Relaxed crystal structures

Ba3TeS2 (P-3m1), relaxed in r2SCAN+rVV10:
{"group": "P-3m1", "cell": {"a": 4.654, "c": 11.467}, "sites": [["Te", "1a", 0, 0, 0], ["Ba", "2d", "1/3", "2/3", 0.1875], ["S", "2d", "1/3", "2/3", 0.6564], ["Ba", "1b", 0, 0, 0.5]]}

CsRbTe (F-43m), relaxed in r2SCAN+rVV10:
{"group": "F-43m", "cell": {"a": 8.688}, "sites": [["Te", "4a", 0, 0, 0], ["Cs", "4c", 0.25, 0.25, 0.25], ["Rb", "4d", 0.75, 0.75, 0.75]]}

Cs2LiMgAsTe (P21/m), relaxed in r2SCAN+rVV10:
{"group": "P2_1/m", "cell": {"a": 9.698, "b": 4.727, "c": 8.423, "beta": 89.76}, "sites": [["Mg", "2e", 0.8868, 0.25, 0.9954], ["Li", "2e", 0.3587, 0.25, 0.0031], ["As", "2e", 0.1196, 0.25, 0.1663], ["Te", "2e", 0.6272, 0.25, 0.1792], ["Cs", "2e", 0.1182, 0.25, 0.636], ["Cs", "2e", 0.6349, 0.25, 0.6535]]}

Cs4Li3AlAs2Te2 (Pccm), relaxed in r2SCAN+rVV10:
{"group": "Pccm", "cell": {"a": 13.586, "b": 8.292, "c": 6.688}, "sites": [["Al", "2e", 0, 0, 0.25], ["Li", "2f", 0.5, 0, 0.25], ["Li", "4i", 0.2329, 0, 0.25], ["As", "4q", 0.1058, 0.1552, 0], ["Te", "4q", 0.371, 0.8246, 0], ["Cs", "4q", 0.1223, 0.6442, 0], ["Cs", "4q", 0.3663, 0.3452, 0]]}

Cs4Li2SiAs2Te2 (P2/c), relaxed in r2SCAN+rVV10:
{"group": "P2/c", "cell": {"a": 8.084, "b": 14.105, "c": 6.734, "beta": 89.95}, "sites": [["Si", "2e", 0, -0.0037, 0.25], ["Li", "2e", 0, 0.5046, 0.25], ["Li", "2e", 0, 0.2549, 0.25], ["As", "4g", 0.1384, 0.0961, 0.0102], ["Te", "4g", 0.8176, 0.3775, 0.0171], ["Cs", "4g", 0.6646, 0.1337, 0.9847], ["Cs", "4g", 0.3358, 0.368, 0.9825]]}

Cs4Li3SiSbAs2Te (P2/m), no spin, relaxed in r2SCAN+rVV10:
{"group": "P2/m", "cell": {"a": 13.892, "b": 6.632, "c": 8.519, "beta": 88.14}, "sites": [["Si", "2i", 0, 0.2502, 0], ["Li", "2j", 0.5, 0.2677, 0], ["Li", "4o", 0.2573, 0.2532, 0.0144], ["As", "2m", 0.0948, 0, 0.1354], ["As", "2n", 0.101, 0.5, 0.8675], ["Te", "2m", 0.3683, 0, 0.8295], ["Sb", "2n", 0.365, 0.5, 0.194], ["Cs", "2m", 0.1334, 0, 0.6568], ["Cs", "2n", 0.1198, 0.5, 0.3475], ["Cs", "2m", 0.385, 0, 0.3619], ["Cs", "2n", 0.379, 0.5, 0.6571]]}

Cs3Li2AlAs2Te (Cmme), relaxed in r2SCAN+rVV10:
{"group": "Cmme", "cell": {"a": 6.581, "b": 20.129, "c": 8.264}, "sites": [["Al", "4a", 0.25, 0, 0], ["Li", "8j", 0.25, 0.1564, 0], ["As", "8m", 0, 0.0715, 0.1577], ["Te", "4g", 0, 0.25, 0.828], ["Cs", "8m", 0, 0.083, 0.6417], ["Cs", "4g", 0, 0.25, 0.3404]]}

CsLiS (P4/nmm), relaxed in r2SCAN+rVV10:
{"group": "P4/nmm", "origin": 2, "cell": {"a": 4.439, "c": 7.718}, "sites": [["Li", "2a", 0.75, 0.25, 0], ["S", "2c", 0.25, 0.25, 0.161], ["Cs", "2c", 0.25, 0.25, 0.6562]]}

Cs6Li5AlAs2Te2S2 (Pccm), relaxed in r2SCAN+rVV10:
{"group": "Pccm", "cell": {"a": 19.853, "b": 8.17, "c": 6.565}, "sites": [["Al", "2e", 0, 0, 0.25], ["Li", "2f", 0.5, 0, 0.25], ["Li", "4i", 0.1641, 0, 0.25], ["Li", "4i", 0.3163, 0, 0.25], ["As", "4q", 0.0722, 0.1586, 0], ["S", "4q", 0.2423, 0.8461, 0], ["Te", "4q", 0.4116, 0.1751, 0], ["Cs", "4q", 0.0868, 0.6508, 0], ["Cs", "4q", 0.2396, 0.3387, 0], ["Cs", "4q", 0.4072, 0.652, 0]]}

Cs6Li5AlAs2Te2Se2 (Pccm), relaxed in r2SCAN+rVV10:
{"group": "Pccm", "cell": {"a": 20.117, "b": 8.192, "c": 6.646}, "sites": [["Al", "2e", 0, 0, 0.25], ["Li", "2f", 0.5, 0, 0.25], ["Li", "4i", 0.1602, 0, 0.25], ["Li", "4i", 0.3207, 0, 0.25], ["As", "4q", 0.0714, 0.1568, 0], ["Se", "4q", 0.2429, 0.8341, 0], ["Te", "4q", 0.4121, 0.1752, 0], ["Cs", "4q", 0.0841, 0.6477, 0], ["Cs", "4q", 0.24, 0.3422, 0], ["Cs", "4q", 0.4101, 0.6511, 0]]}

Cs6Li5AlAs2Te2Se2 (Pma2), relaxed in r2SCAN+rVV10:
{"group": "Pma2", "cell": {"a": 6.628, "b": 6.685, "c": 24.578}, "sites": [["Al", "2a", 0, 0, 0.0017], ["Li", "2b", 0, 0.5, 0.0017], ["As", "2c", 0.25, 0.2176, 0.0533], ["As", "2c", 0.25, 0.7824, 0.95], ["Cs", "2c", 0.25, 0.7309, 0.1161], ["Cs", "2c", 0.25, 0.269, 0.8874], ["Li", "2a", 0, 0, 0.324], ["Li", "2b", 0, 0.5, 0.3233], ["Se", "2c", 0.25, 0.2494, 0.3764], ["Se", "2c", 0.25, 0.7486, 0.2709], ["Cs", "2c", 0.25, 0.7493, 0.4324], ["Cs", "2c", 0.25, 0.2437, 0.2147], ["Li", "2a", 0, 0, 0.6598], ["Li", "2b", 0, 0.5, 0.6598], ["Te", "2c", 0.25, 0.2519, 0.7231], ["Te", "2c", 0.25, 0.7503, 0.5965], ["Cs", "2c", 0.25, 0.7557, 0.7871], ["Cs", "2c", 0.25, 0.2501, 0.5324]]}

Cs6Li5AlAs2Te2Se2 (Ibam), relaxed in r2SCAN+rVV10:
{"group": "Ibam", "cell": {"a": 20.098, "b": 16.411, "c": 6.638}, "sites": [["Al", "4a", 0, 0, 0.25], ["Li", "4b", 0.5, 0, 0.25], ["Li", "8f", 0.1613, 0, 0.25], ["Li", "8f", 0.3218, 0, 0.25], ["As", "8j", 0.0719, 0.0779, 0], ["Se", "8j", 0.2455, 0.917, 0], ["Te", "8j", 0.4129, 0.0887, 0], ["Cs", "8j", 0.0862, 0.8263, 0], ["Cs", "8j", 0.2402, 0.171, 0], ["Cs", "8j", 0.4127, 0.8231, 0]]}
